Relaxed structures from a DFT study of gaseous Fe(allyl)2; name: bis(allyl)iron

They can include metastable forms and fragments. An ion may have rearranged or come apart. Learned potentials proposed many of the starting structures.

The neutral form of Fe(allyl)2 (6 C, 1 Fe and 10 H atoms, triplet), relaxed in ωB97X-D3(BJ):
17
pbc="F F F"
Fe -0.013 -0.126 0.12
C 0.759 1.363 1.306
C 1.678 0.3 1.139
C 2.022 -0.16 -0.154
H 0.775 2.2 0.594
H 0.394 1.614 2.305
H 1.879 -0.357 1.998
H 2.129 0.569 -0.97
H 2.619 -1.069 -0.267
C -0.736 -1.151 -1.507
C -1.746 -0.929 -0.54
C -1.999 0.373 -0.049
H -0.582 -0.406 -2.3
H -0.454 -2.173 -1.773
H -2.11 -1.788 0.042
H -1.935 1.227 -0.738
H -2.678 0.513 0.796

The cation of Fe(allyl)2 (6 C, 1 Fe and 10 H atoms, charge +1, quartet), relaxed in ωB97X-D3(BJ):
17
pbc="F F F"
Fe 0.674 -1.469 -0.416
C 0.004 0.909 1.215
C 1.287 0.136 0.974
C 2.019 0.17 -0.191
H 0.256 1.965 1.415
H -0.472 0.531 2.134
H 1.744 -0.347 1.848
H 1.737 0.819 -1.03
H 3.034 -0.246 -0.22
C -1.181 -1.236 -1.489
C -1.31 -0.626 -0.263
C -0.992 0.819 0.045
H -0.901 -0.656 -2.378
H -1.594 -2.237 -1.663
H -1.776 -1.197 0.555
H -0.604 1.324 -0.854
H -1.924 1.341 0.319

The anion of Fe(allyl)2 (6 C, 1 Fe and 10 H atoms, charge -1, quartet), relaxed in ωB97X-D3(BJ):
17
pbc="F F F"
Fe 0.099 -0.166 -0.055
C 0.997 1.755 0.528
C 1.287 1.315 -0.79
C 1.976 0.108 -1.128
H 0.429 2.68 0.671
H 1.658 1.474 1.359
H 0.791 1.848 -1.614
H 2.139 -0.122 -2.187
H 2.749 -0.278 -0.448
C -0.805 -1.414 1.487
C -1.443 -1.433 0.21
C -2.066 -0.335 -0.45
H -1.156 -0.728 2.269
H -0.353 -2.343 1.853
H -1.282 -2.335 -0.4
H -2.505 -0.502 -1.44
H -2.517 0.477 0.134
